Cubic AuSnSb from first principles

The starting structure is a guess, made by putting other elements into another crystal's structure, and relaxing or resizing it with learned potentials.

Our DFT code relaxed the cell in r2SCAN, with our DFT code's soft PAW datasets, plane waves to 500 eV, Gaussian smearing of 0.1 eV. That geometry also served for the hybrid HSE06 (our DFT code). A copy was also relaxed with PBEsol (our DFT code) and the machine-learned potential PET-OMat-S.

Computing times, on virtual CPUs of a shared AMD EPYC server
Method | k-points | One run
r2SCAN (our DFT code) | 5×5×5 | 70 s on 1 CPU
r2SCAN (VASP) | 5×5×5 | not given
PBEsol (our DFT code) | 5×5×5 | 36 s on 1 CPU
r2SCAN+SOC (our DFT code) | 5×5×5 | 96 s on 2 CPUs
TM (VASP) | 5×5×5 | not given
HSE06 (our DFT code) | 5×5×5 | 94 s on 8 CPUs
PET-OMat-S | n/a | under 1 s on 1 CPU
One run is the wall time to compute the 12-atom cell from scratch, at fixed geometry with those k-points, plus any analysis of its bands, orbitals and charges, which differs between methods.

HSE06 tends to make a metal's bands too wide and its moments too large, so a GGA is often nearer to measurement. The density of states is a broadened average over interpolated bands, and can be 20% or more from the value at the Fermi level itself.

data_AuSnSb
_symmetry_space_group_name_H-M 'P213'
_symmetry_Int_Tables_number 198
_cell_length_a 6.687
_cell_length_b 6.687
_cell_length_c 6.687
_cell_angle_alpha 90
_cell_angle_beta 90
_cell_angle_gamma 90
loop_
_atom_site_label
_atom_site_fract_x
_atom_site_fract_y
_atom_site_fract_z
Sn1 0.3792 0.3792 0.3792
Sb1 0.1274 0.8726 0.3726
Au1 0.0009 0.4991 0.5009

At 0 K, PBEsol finds no imaginary vibration at the zone centre.

Property | r2SCAN | HSE06 | PBEsol | PET-OMat-S
Formation energy (eV/atom) | −0.100 | n/a | −0.151 | −0.131
Volume per atom (Å³) | 24.92 | n/a | 24.35 | 25.69
Bulk modulus (GPa) | n/a | n/a | 83 | 72
Density of states within 0.4 eV of E_F (states/eV per atom) | 0.38 | 0.33 | 0.41 | n/a
Shear modulus (GPa) | n/a | n/a | 24 | 16
Debye temperature from elasticity (K) | n/a | n/a | 179 | 147
Highest phonon at Γ (cm⁻¹) | n/a | n/a | 163 | 147

It has no band gap in r2SCAN. It has none in HSE06 either.